Relaxed surfaces of ZrTi2S (Cmcm)

Miller indices refer to the conventional cell with roughly a = 3.5 Å, b = 9.7 Å, c = 7.8 Å. A slab's termination, or an adsorbate's site, needn't be the most stable one. Unless it was free, the lattice is the bulk crystal's, which may come from another functional.

A (010) slab (4 S, 8 Ti and 4 Zr atoms), relaxed in r2SCAN:
16
Lattice="3.4903 0 0 0 7.7569 0 0 0 24.3865" pbc="T T F"
S 0 5.818 7.601
Ti 1.745 4.205 8.276
Ti 1.745 7.43 8.276
Zr 0 1.939 9.377
Zr 0 5.818 10.233
Ti 1.745 0.404 11.151
Ti 1.745 3.474 11.151
S 0 1.939 12.106
S 1.745 5.818 12.28
Ti 0 4.283 13.235
Ti 0 7.353 13.235
Zr 1.745 1.939 14.153
Zr 1.745 5.818 15.009
Ti 0 0.327 16.111
Ti 0 3.552 16.111
S 1.745 1.939 16.785

A (010) slab with H added as an adsorbate (1 H, 8 S, 16 Ti and 8 Zr atoms), relaxed in r2SCAN with the first 16 atoms held:
33
Lattice="6.9806 0 0 0 7.7569 0 0 0 24.3865" pbc="T T F"
S 0 5.818 6.351
S 3.49 5.818 6.351
Ti 1.745 4.205 7.026
Ti 5.235 4.205 7.026
Ti 1.745 7.43 7.026
Ti 5.235 7.43 7.026
Zr 0 1.939 8.127
Zr 3.49 1.939 8.127
Zr 0 5.818 8.983
Zr 3.49 5.818 8.983
Ti 1.745 0.404 9.901
Ti 5.235 0.404 9.901
Ti 1.745 3.474 9.901
Ti 5.235 3.474 9.901
S 0 1.939 10.856
S 3.49 1.939 10.856
S 1.746 5.818 11.043
S 5.235 5.818 11.042
Ti 0 4.276 11.971
Ti 3.491 4.271 11.987
Ti 0 7.36 11.973
Ti 3.49 7.365 11.986
Zr 1.74 1.94 12.908
Zr 5.241 1.938 12.907
Zr 1.735 5.819 13.779
Zr 5.245 5.821 13.778
Ti 3.489 0.327 14.849
Ti 3.491 3.555 14.848
Ti 0 0.271 14.88
Ti 6.979 3.609 14.875
H -0.001 5.788 15.071
S 1.723 1.941 15.529
S 5.256 1.94 15.529

A (010) slab with H added as an adsorbate (1 H, 8 S, 16 Ti and 8 Zr atoms), relaxed in r2SCAN with the first 16 atoms held:
33
Lattice="6.9806 0 0 0 7.7569 0 0 0 24.3865" pbc="T T F"
S 0 5.818 6.351
S 3.49 5.818 6.351
Ti 1.745 4.205 7.026
Ti 5.235 4.205 7.026
Ti 1.745 7.43 7.026
Ti 5.235 7.43 7.026
Zr 0 1.939 8.127
Zr 3.49 1.939 8.127
Zr 0 5.818 8.983
Zr 3.49 5.818 8.983
Ti 1.745 0.404 9.901
Ti 5.235 0.404 9.901
Ti 1.745 3.474 9.901
Ti 5.235 3.474 9.901
S 0 1.939 10.856
S 3.49 1.939 10.856
S 1.745 5.824 11.04
S 5.235 5.809 11.032
Ti 0.003 4.277 11.99
Ti 3.487 4.277 11.99
Ti 3.514 7.359 11.969
Ti 6.957 7.359 11.969
Zr 1.745 1.903 12.906
Zr 5.235 1.956 12.898
Zr 1.745 5.801 13.775
Zr 5.235 5.791 13.764
Ti 3.552 0.286 14.826
Ti 6.919 0.286 14.826
Ti 0.093 3.52 14.901
Ti 3.397 3.52 14.901
H 1.745 4.531 15.369
S 1.745 1.776 15.539
S 5.235 1.988 15.528

A (010) slab with OH added as an adsorbate (1 H, 1 O, 8 S, 16 Ti and 8 Zr atoms), relaxed in r2SCAN with the first 16 atoms held:
34
Lattice="6.9806 0 0 0 7.7569 0 0 0 24.3865" pbc="T T F"
S 0 5.818 6.351
S 3.49 5.818 6.351
Ti 1.745 4.205 7.026
Ti 5.235 4.205 7.026
Ti 1.745 7.43 7.026
Ti 5.235 7.43 7.026
Zr 0 1.939 8.127
Zr 3.49 1.939 8.127
Zr 0 5.818 8.983
Zr 3.49 5.818 8.983
Ti 1.745 0.404 9.901
Ti 5.235 0.404 9.901
Ti 1.745 3.474 9.901
Ti 5.235 3.474 9.901
S 0 1.939 10.856
S 3.49 1.939 10.856
S 1.748 5.818 11.048
S 5.233 5.818 11.047
Ti 0 4.283 11.988
Ti 3.49 4.262 11.965
Ti 0 7.352 11.988
Ti 3.49 7.373 11.965
Zr 1.745 1.939 12.903
Zr 5.235 1.939 12.902
Zr 1.744 5.818 13.801
Zr 5.236 5.818 13.801
Ti 3.491 0.344 14.782
Ti 3.49 3.535 14.782
Ti -0.001 0.288 14.863
Ti 0 3.59 14.863
O 6.979 5.818 15.354
S 1.716 1.939 15.546
S 5.265 1.939 15.545
H 6.979 5.818 16.319

A (010) slab with OH added as an adsorbate (1 H, 1 O, 8 S, 16 Ti and 8 Zr atoms), relaxed in r2SCAN with the first 16 atoms held:
34
Lattice="6.9806 0 0 0 7.7569 0 0 0 24.3865" pbc="T T F"
S 0 5.818 6.351
S 3.49 5.818 6.351
Ti 1.745 4.205 7.026
Ti 5.235 4.205 7.026
Ti 1.745 7.43 7.026
Ti 5.235 7.43 7.026
Zr 0 1.939 8.127
Zr 3.49 1.939 8.127
Zr 0 5.818 8.983
Zr 3.49 5.818 8.983
Ti 1.745 0.404 9.901
Ti 5.235 0.404 9.901
Ti 1.745 3.474 9.901
Ti 5.235 3.474 9.901
S 0 1.939 10.856
S 3.49 1.939 10.856
S 1.745 5.824 11.046
S 5.235 5.803 11.027
Ti 0.013 4.276 12.007
Ti 3.477 4.276 12.007
Ti 3.52 7.357 11.957
Ti 6.951 7.357 11.957
Zr 1.745 1.889 12.896
Zr 5.236 1.952 12.905
Zr 5.236 5.764 13.748
Zr 1.745 5.823 13.791
Ti 3.57 0.266 14.791
Ti 6.901 0.266 14.792
Ti 0.063 3.501 14.918
Ti 3.428 3.501 14.918
S 1.745 1.677 15.515
S 5.236 1.961 15.552
O 1.745 4.555 15.638
H 1.745 5.198 16.357
